Monoclinic MgGeAs2O8 from first principles

MgGeAs2O8 was derived from MgGeP2O8 (C2/m; itself a constructed crystal) by replacing P by As.

Method
r2SCAN: meta-GGA DFT (our DFT code), gave the structure
HSE06: hybrid DFT (our DFT code), at the r2SCAN geometry
PBEsol: plane-wave DFT (our DFT code), relaxed for itself

Computing times, on virtual CPUs of a shared AMD EPYC server
Method | k-points | One run
r2SCAN (our DFT code) | 6×6×4 | 42 s on 1 CPU
PBEsol (our DFT code) | 6×6×4 | 29 s on 1 CPU
MVS (VASP) | 6×6×4 | not given
HSE06 (our DFT code) | 4×4×3 | 50 s on 1 CPU
DD-RSH-CAM (our DFT code) | 4×4×3 | 89 s on 1 CPU
RPA@r2SCAN (VASP) | n/a | not given
HSE06+BSE (VASP) | 8×8×6 | not given
One run is the wall time to compute the 12-atom cell from scratch, at fixed geometry with those k-points, plus any analysis of its bands, orbitals and charges, which differs between methods. One run of DD-RSH-CAM (our DFT code) leaves out the run for its permittivity. The time of a method with +BSE in its name includes its semilocal bands and screening, but not the run whose gap it borrows. The RPA's time for a cell covers about twenty starts of its program, on the primitive cell and several k-meshes, which count as one run.

Structure
The crystal is monoclinic (C2/m). Its primitive cell in POSCAR format:
MgGeAs2O8
1.0
-0.0791 -2.6832 -3.9577
-0.0791 2.6832 -3.9577
6.3687 0 0.0067
O Mg As Ge
8 1 2 1
Direct
0.2314 0.2314 0.4809
0.7686 0.7686 0.5191
0.2497 0.2497 0.0366
0.7503 0.7503 0.9634
0.7787 0.2621 0.7227
0.2213 0.7379 0.2773
0.7379 0.2213 0.2773
0.2621 0.7787 0.7227
0 0 0
0.3495 0.3495 0.2635
0.6505 0.6505 0.7365
0 0 0.5

Mg has 6 O at 1.99 to 2.20 Å; Ge has 6 O at 1.84 to 1.93 Å; As has 4 O at 1.63 to 1.73 Å.

Stability
At 0 K, r2SCAN finds no imaginary vibration at the zone centre. The RPA's numerical error is about 5 meV per atom in a crystal with a clear gap and 15 in one without, or at times three times that, so it doesn't resolve smaller differences. In RPA@r2SCAN (VASP), at the r2SCAN geometry, this crystal's formation energy from the elements is −1.828 eV/atom.

Properties
Property | Method and value
Band gap (eV) | r2SCAN gives 2.78, HSE06 gives 3.96, PBEsol gives 2.00
Formation energy (eV/atom) | r2SCAN gives −1.727, PBEsol gives −1.625
Volume per atom (Å³) | r2SCAN gives 11.27, PBEsol gives 11.38
Mean static permittivity | r2SCAN gives 9.2, PBEsol gives 10.1
Bulk modulus (GPa) | PBEsol gives 81
Harmonic-mean electron mass (m_e) | r2SCAN gives 0.397, PBEsol gives 0.375

In r2SCAN the gap is nearly direct; the valence edge is mainly O p. The hybrid DD-RSH-CAM in our DFT code disagrees on the band gap, giving 6.07 eV. Excitons were added by the Bethe-Salpeter equation (HSE06+BSE, in VASP), on r2SCAN bands moved rigidly to the gap of HSE06. In tests, such excitons' binding energies lay 10 to 90% above those of published calculations. The ions are held still. In a polar crystal their screening weakens the real binding, at times severalfold if it is well under 1 eV. The equation's k-mesh and limited bands can put its refractive index 5% off, or 10% near the absorption edge. HSE06's gap is often 1 to 3 eV too narrow in a wide-gap crystal, and about 1 eV in a thin film, which puts the excitons too low by as much, and an index up to 15% too high. In HSE06+BSE, the lowest direct exciton's binding energy is 0.56 eV, the lowest bright exciton's energy is 3.42 eV and the mean refractive index at 589 nm is 1.87. The binding energy counts from the smallest direct gap, and that exciton is bright. The cohesive energies that follow leave out zero-point motion and spin-orbit coupling. Auxiliary-field quantum Monte Carlo (AFQMC, in our DFT code with VASP) gives a cohesive energy of 4.59 ± 0.07 eV/atom at the r2SCAN geometry, while PBEsol gives 4.91, r2SCAN gives 4.53, Hartree-Fock gives 2.42 and the RPA on Hartree-Fock's orbitals gives 4.11.